Relaxed surfaces of Ca3Ba2C3B2N4 (Fmmm)

Miller indices refer to the conventional cell with roughly a = 10.1 Å, b = 11.1 Å, c = 7.7 Å. A slab's termination, or an adsorbate's site, needn't be the most stable one. Unless it was free, the lattice is the bulk crystal's, which may come from another functional.

A (110) slab (6 B, 6 Ba, 9 C, 9 Ca and 12 N atoms), relaxed in r2SCAN with the first 18 atoms held:
42
Lattice="7.6472 0 0 0 7.6257 0 0 0 27.2251" pbc="T T F"
Ca 2.424 1.906 11.708
Ba 6.247 1.906 11.708
Ca 2.424 5.719 11.708
Ba 6.247 5.719 11.708
N 4.147 3.813 12.315
N 3.182 0 13.37
Ca 0.683 0 13.613
B 4.506 0 13.613
C 0.683 2.482 13.613
C 0.683 3.813 13.613
B 4.506 3.813 13.613
C 0.683 5.144 13.613
N 5.83 0 13.855
N 4.866 3.813 14.91
Ba 2.765 1.906 15.517
Ca 6.589 1.906 15.517
Ba 2.765 5.719 15.517
Ca 6.589 5.719 15.517
Ba 1.993 1.508 8.075
Ca 6.25 5.983 8.277
N 0.197 7.486 8.663
N 6.72 4.079 9.59
C 4.237 6.276 9.682
C 4.153 7.608 9.739
C 4.048 1.298 9.822
B 0.393 3.832 9.754
Ca 4.145 3.8 9.778
N 1.687 3.546 9.991
B 0.485 7.498 9.96
N 0.752 7.578 11.27
N 0.613 7.578 15.955
N 7.326 3.546 17.234
B 0.881 7.498 17.265
C 4.965 1.298 17.403
Ca 4.867 3.8 17.447
B 0.973 3.832 17.471
C 4.776 6.276 17.543
C 4.86 7.608 17.486
N 2.292 4.079 17.635
N 1.168 7.486 18.562
Ca 2.763 5.983 18.948
Ba 7.019 1.508 19.15

A (110) slab (6 B, 6 Ba, 9 C, 9 Ca and 12 N atoms), relaxed in r2SCAN with the first 15 atoms held:
42
Lattice="7.6472 0 0 0 7.6257 0 0 0 28.7645" pbc="T T F"
N 1.666 3.813 12.192
N 0.701 0 13.248
Ca 2.424 1.906 13.855
Ba 6.247 1.906 13.855
Ca 2.424 5.719 13.855
Ba 6.247 5.719 13.855
N 4.147 3.813 14.461
N 3.182 0 15.517
Ca 0.683 0 15.759
B 4.506 0 15.759
C 0.683 2.482 15.759
C 0.683 3.813 15.759
B 4.506 3.813 15.759
C 0.683 5.144 15.759
N 5.83 0 16.001
Ca 7.554 0 7.619
N 2.652 0 8.202
C 7.559 2.491 8.243
C 7.552 3.813 8.23
C 7.559 5.135 8.243
B 3.995 0 8.293
N 5.317 0 8.57
Ba 2.076 1.918 9.741
Ba 2.076 5.708 9.741
Ca 6.09 1.669 10.069
Ca 6.09 5.957 10.069
N 0.167 0 10.62
N 6.64 3.813 11.783
B 0.462 0 11.928
C 4.159 0 11.893
C 4.164 1.335 11.906
C 4.164 6.291 11.906
B 0.338 3.813 11.958
Ca 4.156 3.813 12.062
N 4.955 3.813 17.029
Ca 6.581 1.907 17.525
Ca 6.581 5.719 17.525
Ba 2.802 2.014 17.729
Ba 2.802 5.612 17.729
N 0.111 0 18.211
B 1.257 0 18.916
N 2.553 0 19.212

A (131) slab (8 B, 8 Ba, 12 C, 12 Ca and 16 N atoms), relaxed in r2SCAN with the first 23 atoms held:
56
Lattice="6.4162 0 0 -0.3811 10.7929 0 0 0 29.9381" pbc="T T F"
N 0.384 5.162 12.266
C 4.941 1.701 12.417
N 4.535 8.969 12.607
Ca 0 0 13.461
Ca 3.208 0 13.461
B -0.191 5.396 13.461
Ba 3.018 5.396 13.461
N 1.5 1.824 14.314
C 1.094 9.091 14.504
N 5.651 5.631 14.655
B 2.075 2.782 15.064
Ba 5.283 2.782 15.064
C 1.885 8.179 15.064
Ca 5.093 8.179 15.064
N 4.535 10.727 15.473
C 2.676 7.266 15.624
N 2.65 3.741 15.814
Ba 1.133 0.169 16.668
B 4.341 0.169 16.668
Ca 0.942 5.565 16.668
Ca 4.15 5.565 16.668
N 5.651 7.389 17.521
C 5.625 3.864 17.711
Ba 2.691 2.202 8.248
N 5.283 1.944 8.301
B 6.064 2.861 8.844
N 2.314 10.706 9.296
N 0.477 3.736 9.474
Ba 4.877 10.693 9.923
Ca 1.965 5.184 10.357
B 1.695 10.789 10.457
Ca 5.16 4.918 10.608
C 3.324 3.426 11.179
N 3.576 6.867 11.205
N 1.426 0.063 11.639
C 4.14 2.551 11.794
Ca 1.027 2.512 11.855
B 4.078 7.932 11.875
Ba 0.923 8.145 11.957
N 3.767 0.422 17.865
Ca 3.008 3.023 18.086
B -0.146 8.331 18.249
C -0.081 2.931 18.329
N 2.731 5.307 18.485
Ba 3.103 8.15 18.575
C 0.644 2.002 18.946
N 0.476 9.352 18.888
B 2.036 5.637 19.59
Ca 5.023 10.731 19.73
Ca 2.14 0.361 19.767
Ba 5.353 5.368 20.247
N 1.385 6.167 20.601
C 4.989 8.062 21.123
C 3.037 9.81 21.07
C 4.007 8.908 21.248
Ca 0.992 8.241 21.362

A (111) slab (4 B, 4 Ba, 6 C, 6 Ca and 8 N atoms), relaxed in r2SCAN with the first 12 atoms held:
28
Lattice="6.4162 0 0 -2.2658 6.4229 0 0 0 24.9954" pbc="T T F"
N 3.766 5.501 11.364
B 0.191 0.283 11.535
Ba 3.399 0.283 11.535
Ca -0.942 3.495 11.535
Ca 2.266 3.495 11.535
N 0.766 1.488 11.706
C 3.741 2.542 13.289
N 0.766 4.443 13.312
Ca 1.323 2.031 14.23
C 4.532 2.031 14.23
B 0.191 5.242 14.23
Ba 3.399 5.242 14.23
C -0.775 5.542 8.082
Ba 1.155 1.855 8.374
N 5.19 0.938 8.686
C 0.035 4.994 8.936
Ca 3.378 5.126 8.978
B 4.437 1.879 9.212
C 0.838 4.416 9.827
N 3.662 2.738 9.906
C 5.344 1.6 15.228
N -0.378 6.012 15.198
Ca 3.483 0.749 16.558
N 1.863 2.515 16.666
B 2.535 3.681 16.838
Ca 0.303 0.499 16.877
N 3.163 4.868 16.921
Ba -0.565 3.804 17.183

A (311) slab (8 B, 8 Ba, 12 C, 12 Ca and 16 N atoms), relaxed in r2SCAN with the first 21 atoms held:
56
Lattice="6.8109 0 0 -0.4074 10.7919 0 0 0 27.8359" pbc="T T F"
Ca 2.134 5.242 11.855
Ba 5.54 5.242 11.855
B 1.931 10.638 11.855
Ca 5.336 10.638 11.855
C 0.745 3.436 12.838
N 2.876 10.419 12.788
N 0.741 6.961 13.043
C 0 2.468 13.365
Ba 3.405 2.468 13.365
B -0.204 7.864 13.365
Ca 3.202 7.864 13.365
N 5.662 8.766 13.688
C 6.066 1.499 13.893
N 3.528 5.308 13.943
Ca 1.067 5.089 14.876
B 4.473 5.089 14.876
Ba 0.864 10.485 14.876
Ca 4.269 10.485 14.876
N 5.418 4.87 15.809
C 2.88 8.679 15.86
N 3.283 1.411 16.064
Ca 6.771 0.014 8.93
N 5.661 5.609 8.92
Ca 3.476 5.22 8.987
Ba 3.09 10.758 8.98
B 0.028 5.081 9.143
N 1.226 4.815 9.698
C 4.951 9.159 9.833
N 5.53 1.623 10.021
Ba 0.53 7.71 10.087
B 4.605 2.547 10.342
C 4.172 8.162 10.284
Ca 1.04 2.591 10.546
N 3.641 3.403 10.71
C 3.413 7.192 10.744
N 1.452 0.062 10.843
C 2.133 7.669 16.29
B 2.355 2.349 16.362
Ca 5.877 2.326 16.361
N 1.431 3.292 16.571
Ba 5.334 7.696 16.659
C 1.421 6.673 16.765
N 5.573 10.597 16.878
B -0.21 10.404 17.725
Ca 0.053 4.882 17.879
Ca 3.603 0.006 17.974
Ba 3.456 4.703 18.265
N 0.867 10.204 18.486
C 5.684 2.938 18.802
Ca 1.378 7.905 18.979
N 6.14 6.695 19.156
C 4.6 2.356 19.307
N 3.575 7.336 19.303
B 4.875 7.068 19.425
C 3.421 1.919 19.676
Ba 0.791 1.422 20.135
